Relaxed structures from a DFT study of the reaction O-InCl2* + H2O → O-InCl(OH)* + HCl (co-reactant's ligand exchange; following O-H* + InCl3 → O-InCl2* + HCl; the grafted In is bonded to three O of the surface) on amorphous InGaZnO4 with 6.9 OH per nm²

They can include metastable forms and reference structures, such as a clean host or a free molecule. Learned potentials proposed many of the starting structures, and made any amorphous part.

A slab (ClGa12H14In13O56Zn12), relaxed in r2SCAN+rVV10 with the first 49 atoms held:
108
Lattice="10.829 0 0 0.3179 10.7511 0 0 0 27.5" pbc="T T F"
H 6.159 1.301 6.038
H 9.985 6.903 6
O 6.706 1.677 6.732
H 1.831 8.44 6.737
O 10.09 6.826 6.95
O 8.868 9.608 7.05
H 6.772 5.285 7.134
O 2.513 8.651 7.381
H 3.297 10.146 7.561
Zn 3.717 7.121 7.902
Zn 6.086 3.032 8.03
O 6.423 4.947 7.963
O 2.601 5.678 8.016
In 7.698 0.346 8.124
Zn 0.766 6.134 8.088
Ga 9.493 8.29 8.071
O 3.888 10.652 8.162
O 5.386 7.717 8.442
O 4.489 2.702 9.114
O 0.259 7.92 9.051
O 1.716 3.176 9.243
Zn 1.709 9.127 9.236
Ga 4.83 9.322 9.173
O 7.258 2.042 9.269
In 2.622 1.39 9.402
H 9.552 5.044 9.396
O 10.501 5.272 9.447
O 6.345 10.305 9.376
O 8.415 7.617 9.45
In 3.377 4.463 9.578
In 6.727 6.307 9.645
O 9.246 10.389 9.787
O 0.994 0.127 9.881
O 3.435 8.629 10.243
In 5.629 1.426 10.6
O 8.09 4.944 10.619
O 4.987 5.459 10.582
Ga 10.218 0.599 10.681
O 9.913 2.411 10.734
Zn 8.079 2.971 10.749
In 10.23 7.105 10.838
In 7.68 9.351 10.783
In 0.573 3.853 10.89
O 3.678 0.929 11.12
O 2.184 5.177 11.183
Zn 4.381 7.154 11.381
O 6.287 7.765 11.385
O 6.467 2.804 11.964
Zn 2.419 8.977 11.968
O 0.565 8.521 11.826
O 6.613 0.084 11.996
O 10.427 5.546 12.212
O 1.481 2.352 12.271
Zn 5.705 4.599 12.27
Ga 8.696 4.998 12.439
O 8.763 8.326 12.444
O 10.003 0.334 12.52
Ga 2.878 1.227 12.818
O 3.264 7.357 12.874
Ga 7.114 7.581 13.108
Ga 10.297 9.327 13.077
O 8.911 3.344 13.2
O 7.196 5.746 13.221
In 2.22 5.485 13.261
O 2.979 10.181 13.303
In 6.455 1.251 13.609
In 10.734 2.092 13.643
O 4.23 4.745 13.597
O 4.395 1.787 13.737
Zn 4.055 8.601 14.141
O 5.947 8.553 14.123
O 1.032 4.097 14.612
Ga 4.604 3.372 14.671
O 1.239 6.673 14.739
O 1.584 1.339 14.827
O 10.905 9.455 14.769
O 6.508 2.985 15.029
Ga 8.361 3.396 14.998
Zn 1.838 10.206 14.991
H 1.744 7.37 15.2
O 9.403 1.919 15.28
O 6.503 0.247 15.496
O 9.145 4.949 15.55
O 8.185 8.057 15.507
O 2.93 8.749 15.729
Ga 6.712 9.16 15.704
Ga 0.212 5.474 15.778
In 1.874 2.83 16.223
Zn 10.039 8.656 16.236
O 4.026 2.925 16.348
Ga 8.424 6.433 16.442
H 3.515 8.79 16.501
In 5.871 1.774 16.824
O 10.2 6.835 16.873
Zn 9.551 1.251 17.037
O 5.624 8.653 17.073
O 1.267 4.661 17.152
O 7.027 5.887 17.411
O 7.813 2.268 17.542
H 6.399 6.615 17.527
O 9.735 10.136 17.48
O 0.54 1.87 17.628
H 5.551 9.333 17.757
H 0.921 4.678 18.049
H 0.96 1.235 18.216
H 7.822 2.923 18.248
H 9.418 9.912 18.358
Cl 4.867 0.713 18.709

A slab (ClGa12H14In13O56Zn12), relaxed in r2SCAN+rVV10 with the first 49 atoms held:
108
Lattice="10.829 0 0 0.3179 10.7511 0 0 0 27.5" pbc="T T F"
H 6.159 1.301 6.038
H 9.985 6.903 6
O 6.706 1.677 6.732
H 1.831 8.44 6.737
O 10.09 6.826 6.95
O 8.868 9.608 7.05
H 6.772 5.285 7.134
O 2.513 8.651 7.381
H 3.297 10.146 7.561
Zn 3.717 7.121 7.902
Zn 6.086 3.032 8.03
O 6.423 4.947 7.963
O 2.601 5.678 8.016
In 7.698 0.346 8.124
Zn 0.766 6.134 8.088
Ga 9.493 8.29 8.071
O 3.888 10.652 8.162
O 5.386 7.717 8.442
O 4.489 2.702 9.114
O 0.259 7.92 9.051
O 1.716 3.176 9.243
Zn 1.709 9.127 9.236
Ga 4.83 9.322 9.173
O 7.258 2.042 9.269
In 2.622 1.39 9.402
H 9.552 5.044 9.396
O 10.501 5.272 9.447
O 6.345 10.305 9.376
O 8.415 7.617 9.45
In 3.377 4.463 9.578
In 6.727 6.307 9.645
O 9.246 10.389 9.787
O 0.994 0.127 9.881
O 3.435 8.629 10.243
In 5.629 1.426 10.6
O 8.09 4.944 10.619
O 4.987 5.459 10.582
Ga 10.218 0.599 10.681
O 9.913 2.411 10.734
Zn 8.079 2.971 10.749
In 10.23 7.105 10.838
In 7.68 9.351 10.783
In 0.573 3.853 10.89
O 3.678 0.929 11.12
O 2.184 5.177 11.183
Zn 4.381 7.154 11.381
O 6.287 7.765 11.385
O 6.467 2.804 11.964
Zn 2.419 8.977 11.968
O 0.565 8.523 11.821
O 6.622 0.09 11.994
O 10.429 5.549 12.213
O 1.476 2.357 12.276
Zn 5.696 4.593 12.273
Ga 8.696 5.004 12.432
O 8.767 8.321 12.444
O 10 0.335 12.522
Ga 2.872 1.226 12.816
O 3.263 7.352 12.874
Ga 7.114 7.578 13.098
Ga 10.301 9.327 13.076
O 8.914 3.352 13.196
O 7.197 5.743 13.226
In 2.223 5.479 13.264
O 2.982 10.181 13.299
In 6.444 1.241 13.618
O 4.231 4.738 13.608
O 4.393 1.789 13.727
In 10.728 2.09 13.654
Zn 4.056 8.591 14.146
O 5.952 8.558 14.099
O 1.006 4.089 14.618
Ga 4.6 3.358 14.683
O 1.572 1.333 14.823
O 1.264 6.658 14.76
O 10.917 9.445 14.764
Ga 8.348 3.405 14.976
Zn 1.852 10.198 14.996
O 6.505 2.972 15.072
H 1.766 7.356 15.221
O 9.373 1.925 15.289
O 6.456 0.227 15.49
O 8.183 8.075 15.542
O 9.113 4.946 15.588
O 2.958 8.767 15.745
Ga 6.679 9.14 15.713
Ga 0.216 5.464 15.789
In 1.865 2.813 16.234
Zn 10.059 8.666 16.244
O 4.007 2.902 16.344
Ga 8.442 6.46 16.454
H 3.581 8.857 16.489
In 5.843 1.705 16.856
O 10.218 6.834 16.871
Zn 9.533 1.235 17.04
O 5.525 8.811 17.064
O 1.259 4.644 17.164
O 6.975 6.232 17.469
H 5.739 7.949 17.453
O 9.817 10.117 17.519
O 0.532 1.849 17.623
O 7.8 2.156 17.639
H 6.945 5.401 17.95
H 0.916 4.656 18.062
H 0.947 1.189 18.189
H 9.344 9.891 18.323
H 7.703 2.237 18.594
Cl 4.914 1.111 18.942

A slab (ClGa12H14In13O56Zn12), relaxed in r2SCAN+rVV10 with the first 49 atoms held:
108
Lattice="10.829 0 0 0.3179 10.7511 0 0 0 27.5" pbc="T T F"
H 6.159 1.301 6.038
H 9.985 6.903 6
O 6.706 1.677 6.732
H 1.832 8.44 6.737
O 10.09 6.826 6.95
O 8.868 9.608 7.05
H 6.772 5.285 7.134
O 2.513 8.651 7.381
H 3.297 10.146 7.561
Zn 3.717 7.121 7.902
Zn 6.086 3.032 8.03
O 6.423 4.947 7.963
O 2.601 5.678 8.016
In 7.698 0.346 8.124
Zn 0.766 6.134 8.088
Ga 9.493 8.29 8.071
O 3.888 10.652 8.162
O 5.386 7.717 8.442
O 4.489 2.702 9.114
O 0.259 7.92 9.051
O 1.716 3.176 9.243
Zn 1.709 9.127 9.236
Ga 4.83 9.322 9.173
O 7.258 2.042 9.269
In 2.622 1.39 9.402
H 9.552 5.044 9.396
O 10.501 5.272 9.447
O 8.415 7.617 9.45
O 6.345 10.305 9.376
In 3.377 4.463 9.578
In 6.727 6.307 9.645
O 9.246 10.39 9.787
O 0.994 0.127 9.881
O 3.435 8.628 10.243
In 5.629 1.426 10.6
O 8.09 4.944 10.619
O 4.987 5.459 10.582
Ga 10.218 0.599 10.681
O 9.913 2.411 10.734
Zn 8.079 2.971 10.749
In 10.23 7.105 10.838
In 7.68 9.351 10.783
In 0.573 3.853 10.89
O 3.678 0.929 11.12
O 2.184 5.177 11.183
Zn 4.381 7.154 11.381
O 6.286 7.765 11.385
O 6.467 2.804 11.964
Zn 2.419 8.978 11.968
O 0.562 8.535 11.809
O 6.581 0.074 12
O 10.42 5.518 12.202
Zn 5.743 4.614 12.262
O 1.45 2.331 12.388
O 8.766 8.327 12.443
O 9.974 0.346 12.524
Ga 8.703 4.94 12.508
Ga 2.893 1.228 12.757
O 3.278 7.39 12.877
Ga 7.114 7.584 13.089
Ga 10.297 9.335 13.072
O 7.197 5.759 13.213
In 2.225 5.496 13.258
O 2.926 10.227 13.322
O 8.886 3.325 13.351
O 4.224 4.763 13.537
In 6.486 1.277 13.601
In 10.657 2.103 13.724
O 4.344 1.762 13.751
Zn 4.105 8.615 14.134
O 6.001 8.566 14.155
Ga 4.618 3.385 14.596
O 1.107 4.111 14.642
O 1.22 6.716 14.687
O 10.919 9.454 14.749
O 6.477 3.014 14.854
Zn 1.866 10.178 15.016
H 1.759 7.382 15.156
O 1.224 1.287 15.264
Ga 8.337 3.42 15.289
O 9.392 1.925 15.437
O 6.521 0.323 15.514
O 9.189 5.07 15.466
O 8.241 8.19 15.668
O 2.982 8.734 15.714
Ga 6.73 9.24 15.742
Ga 0.24 5.519 15.774
In 2.006 2.965 16.281
O 4.097 3.029 16.319
Zn 10.148 8.678 16.288
Ga 8.496 6.51 16.457
H 3.591 8.789 16.47
Zn 10.487 1.11 16.733
In 5.963 1.943 16.795
O 10.264 6.864 16.92
O 1.348 4.805 17.148
O 5.561 8.744 17.055
O 7.61 3.206 17.177
O 7.093 5.901 17.403
H 7.302 4.083 17.489
O 10.324 10.181 17.494
H 6.431 6.59 17.552
H 5.537 9.403 17.762
O 0.921 2.092 17.914
H 0.993 4.815 18.042
H 10.445 10.037 18.434
H 1.427 1.515 18.494
Cl 5.176 0.847 18.743

A slab (ClGa12H14In13O56Zn12), relaxed in r2SCAN+rVV10 with the first 49 atoms held:
108
Lattice="10.829 0 0 0.3179 10.7511 0 0 0 27.5" pbc="T T F"
H 6.159 1.301 6.038
H 9.985 6.903 6
O 6.706 1.677 6.732
H 1.832 8.44 6.737
O 10.09 6.826 6.95
O 8.868 9.608 7.05
H 6.772 5.285 7.134
O 2.513 8.651 7.381
H 3.297 10.146 7.561
Zn 3.717 7.121 7.902
Zn 6.086 3.032 8.03
O 6.423 4.947 7.963
O 2.601 5.678 8.016
In 7.698 0.346 8.124
Zn 0.766 6.134 8.088
Ga 9.493 8.29 8.071
O 3.888 10.652 8.162
O 5.386 7.717 8.442
O 4.489 2.702 9.114
O 0.259 7.92 9.051
O 1.716 3.176 9.243
Zn 1.709 9.127 9.236
Ga 4.83 9.322 9.173
O 7.258 2.042 9.269
In 2.622 1.39 9.402
H 9.552 5.044 9.396
O 10.501 5.272 9.447
O 8.415 7.617 9.45
O 6.345 10.305 9.376
In 3.377 4.463 9.578
In 6.727 6.307 9.645
O 9.246 10.39 9.787
O 0.994 0.127 9.881
O 3.435 8.628 10.243
In 5.629 1.426 10.6
O 8.09 4.944 10.619
O 4.987 5.459 10.582
Ga 10.218 0.599 10.681
O 9.913 2.411 10.734
Zn 8.079 2.971 10.749
In 10.23 7.105 10.838
In 7.68 9.351 10.783
In 0.573 3.853 10.89
O 3.678 0.929 11.12
O 2.184 5.177 11.183
Zn 4.381 7.154 11.381
O 6.286 7.765 11.385
O 6.467 2.804 11.964
Zn 2.419 8.978 11.968
O 0.563 8.534 11.809
O 6.58 0.074 12
O 10.42 5.518 12.202
Zn 5.743 4.614 12.262
O 1.45 2.331 12.388
O 8.767 8.327 12.442
O 9.975 0.346 12.524
Ga 8.703 4.94 12.508
Ga 2.892 1.228 12.757
O 3.278 7.389 12.877
Ga 7.115 7.585 13.09
Ga 10.298 9.335 13.072
O 7.197 5.76 13.213
In 2.225 5.496 13.258
O 2.927 10.227 13.322
O 8.886 3.326 13.35
O 4.223 4.763 13.537
In 6.483 1.276 13.601
In 10.657 2.104 13.724
O 4.344 1.762 13.752
Zn 4.104 8.617 14.133
O 6 8.569 14.153
Ga 4.617 3.385 14.597
O 1.105 4.11 14.643
O 1.218 6.716 14.686
O 10.92 9.454 14.748
O 6.476 3.014 14.854
Zn 1.868 10.179 15.016
H 1.757 7.382 15.155
O 1.224 1.287 15.264
Ga 8.337 3.42 15.288
O 9.392 1.925 15.437
O 6.521 0.323 15.514
O 9.189 5.069 15.465
O 8.242 8.187 15.655
O 2.984 8.735 15.715
Ga 6.732 9.24 15.74
Ga 0.239 5.518 15.773
In 2.004 2.964 16.282
O 4.095 3.028 16.319
Zn 10.146 8.677 16.285
Ga 8.494 6.51 16.452
H 3.591 8.788 16.472
Zn 10.486 1.106 16.731
In 5.963 1.942 16.795
O 10.261 6.864 16.919
O 1.345 4.803 17.149
O 5.573 8.737 17.058
O 7.609 3.206 17.177
O 7.087 5.906 17.394
H 7.299 4.084 17.488
H 6.428 6.599 17.542
O 10.308 10.182 17.493
H 5.549 9.396 17.765
O 0.921 2.086 17.914
H 0.992 4.817 18.043
H 10.448 10.032 18.429
H 1.429 1.51 18.492
Cl 5.175 0.843 18.741
